Relaxed crystal structures

HgZn7Te8 (F-43m), relaxed in r2SCAN+rVV10:
{"group": "F-43m", "cell": {"a": 12.282}, "sites": [["Hg", "4a", 0, 0, 0], ["Zn", "4b", 0.5, 0.5, 0.5], ["Zn", "24g", 0.0011, 0.25, 0.25], ["Te", "16e", 0.375, 0.375, 0.375], ["Te", "16e", 0.8697, 0.8697, 0.8697]]}

HgMo2Te4 (P-3m1), relaxed in r2SCAN+rVV10:
{"group": "P-3m1", "cell": {"a": 3.538, "c": 17.123}, "sites": [["Hg", "1a", 0, 0, 0], ["Mo", "2d", "1/3", "2/3", 0.2922], ["Te", "2d", "2/3", "1/3", 0.1872], ["Te", "2d", "2/3", "1/3", 0.3973]]}

HgMo2Te4 (R-3m), relaxed in r2SCAN+rVV10:
{"group": "R-3m", "cell": {"a": 3.537, "c": 51.258}, "sites": [["Hg", "3a", 0, 0, 0], ["Mo", "6c", 0, 0, 0.0973], ["Te", "6c", 0, 0, 0.2712], ["Te", "6c", 0, 0, 0.201]]}

Na2HgTe (Fm-3m), relaxed in r2SCAN+rVV10:
{"group": "Fm-3m", "cell": {"a": 7.528}, "sites": [["Te", "4a", 0, 0, 0], ["Hg", "4b", 0.5, 0.5, 0.5], ["Na", "8c", 0.25, 0.25, 0.25]]}

Na8HgTe4 (P4/mmm), relaxed in r2SCAN+rVV10:
{"group": "P4/mmm", "cell": {"a": 5.191, "c": 14.583}, "sites": [["Hg", "1a", 0, 0, 0], ["Te", "1c", 0.5, 0.5, 0], ["Te", "2g", 0, 0, 0.2558], ["Te", "1d", 0.5, 0.5, 0.5], ["Na", "4i", 0, 0.5, 0.1288], ["Na", "4i", 0, 0.5, 0.3777]]}

Na8HgTe4 (P4/mmm), relaxed in r2SCAN+rVV10:
{"group": "P4/mmm", "cell": {"a": 5.189, "c": 29.173}, "sites": [["Hg", "2g", 0, 0, 0.1273], ["Te", "1a", 0, 0, 0], ["Te", "2h", 0.5, 0.5, 0.1275], ["Te", "2g", 0, 0, 0.2555], ["Te", "2h", 0.5, 0.5, 0.3776], ["Te", "1b", 0, 0, 0.5], ["Na", "4i", 0, 0.5, 0.0632], ["Na", "4i", 0, 0.5, 0.192], ["Na", "4i", 0, 0.5, 0.3164], ["Na", "4i", 0, 0.5, 0.4388]]}

Ba2HgTe2 (P4/nmm), relaxed in r2SCAN+rVV10:
{"group": "P4/nmm", "origin": 2, "cell": {"a": 4.927, "c": 16.241}, "sites": [["Hg", "2a", 0.75, 0.25, 0], ["Ba", "2c", 0.25, 0.25, 0.1752], ["Te", "2c", 0.25, 0.25, 0.3902], ["Ba", "2c", 0.25, 0.25, 0.6074], ["Te", "2c", 0.25, 0.25, 0.8213]]}

Ba7HgTe7 (P4/nmm), relaxed in r2SCAN:
{"group": "P4/nmm", "origin": 2, "cell": {"a": 4.984, "c": 51.807}, "sites": [["Hg", "2a", 0.75, 0.25, 0], ["Ba", "2c", 0.25, 0.25, 0.0568], ["Te", "2c", 0.25, 0.25, 0.1244], ["Ba", "2c", 0.25, 0.25, 0.1929], ["Te", "2c", 0.25, 0.25, 0.2611], ["Ba", "2c", 0.25, 0.25, 0.3294], ["Te", "2c", 0.25, 0.25, 0.3976], ["Ba", "2c", 0.25, 0.25, 0.4659], ["Te", "2c", 0.25, 0.25, 0.5341], ["Ba", "2c", 0.25, 0.25, 0.6024], ["Te", "2c", 0.25, 0.25, 0.6706], ["Ba", "2c", 0.25, 0.25, 0.7388], ["Te", "2c", 0.25, 0.25, 0.807], ["Ba", "2c", 0.25, 0.25, 0.8752], ["Te", "2c", 0.25, 0.25, 0.9426]]}

Sr7HgTe7 (P4/nmm), relaxed in r2SCAN:
{"group": "P4/nmm", "origin": 2, "cell": {"a": 4.73, "c": 49.755}, "sites": [["Hg", "2a", 0.75, 0.25, 0], ["Sr", "2c", 0.25, 0.25, 0.062], ["Te", "2c", 0.25, 0.25, 0.1289], ["Sr", "2c", 0.25, 0.25, 0.1965], ["Te", "2c", 0.25, 0.25, 0.2639], ["Sr", "2c", 0.25, 0.25, 0.3314], ["Te", "2c", 0.25, 0.25, 0.3988], ["Sr", "2c", 0.25, 0.25, 0.4663], ["Te", "2c", 0.25, 0.25, 0.5337], ["Sr", "2c", 0.25, 0.25, 0.6012], ["Te", "2c", 0.25, 0.25, 0.6686], ["Sr", "2c", 0.25, 0.25, 0.736], ["Te", "2c", 0.25, 0.25, 0.8035], ["Sr", "2c", 0.25, 0.25, 0.8709], ["Te", "2c", 0.25, 0.25, 0.9381]]}

Ba2HgTe2 (P4/nmm), relaxed in r2SCAN:
{"group": "P4/nmm", "origin": 2, "cell": {"a": 4.956, "c": 16.505}, "sites": [["Hg", "2a", 0.75, 0.25, 0], ["Ba", "2c", 0.25, 0.25, 0.1789], ["Te", "2c", 0.25, 0.25, 0.3915], ["Ba", "2c", 0.25, 0.25, 0.6067], ["Te", "2c", 0.25, 0.25, 0.8186]]}

Ba13Hg2Te13 (I4/mmm), relaxed in r2SCAN:
{"group": "I4/mmm", "cell": {"a": 4.983, "c": 96.539}, "sites": [["Hg", "4d", 0, 0.5, 0.25], ["Ba", "2a", 0, 0, 0], ["Te", "2b", 0, 0, 0.5], ["Te", "4e", 0, 0, 0.0366], ["Ba", "4e", 0, 0, 0.0732], ["Te", "4e", 0, 0, 0.1099], ["Ba", "4e", 0, 0, 0.1465], ["Te", "4e", 0, 0, 0.1832], ["Ba", "4e", 0, 0, 0.2195], ["Te", "4e", 0, 0, 0.2808], ["Ba", "4e", 0, 0, 0.317], ["Te", "4e", 0, 0, 0.3536], ["Ba", "4e", 0, 0, 0.3902], ["Te", "4e", 0, 0, 0.4268], ["Ba", "4e", 0, 0, 0.4634]]}

Ba13Hg2Te13 (I4/mmm), relaxed in r2SCAN+rVV10:
{"group": "I4/mmm", "cell": {"a": 4.954, "c": 95.65}, "sites": [["Hg", "4d", 0, 0.5, 0.25], ["Ba", "2a", 0, 0, 0], ["Te", "2b", 0, 0, 0.5], ["Te", "4e", 0, 0, 0.0367], ["Ba", "4e", 0, 0, 0.0735], ["Te", "4e", 0, 0, 0.1102], ["Ba", "4e", 0, 0, 0.147], ["Te", "4e", 0, 0, 0.1839], ["Ba", "4e", 0, 0, 0.2204], ["Te", "4e", 0, 0, 0.2802], ["Ba", "4e", 0, 0, 0.3164], ["Te", "4e", 0, 0, 0.3531], ["Ba", "4e", 0, 0, 0.3898], ["Te", "4e", 0, 0, 0.4266], ["Ba", "4e", 0, 0, 0.4633]]}
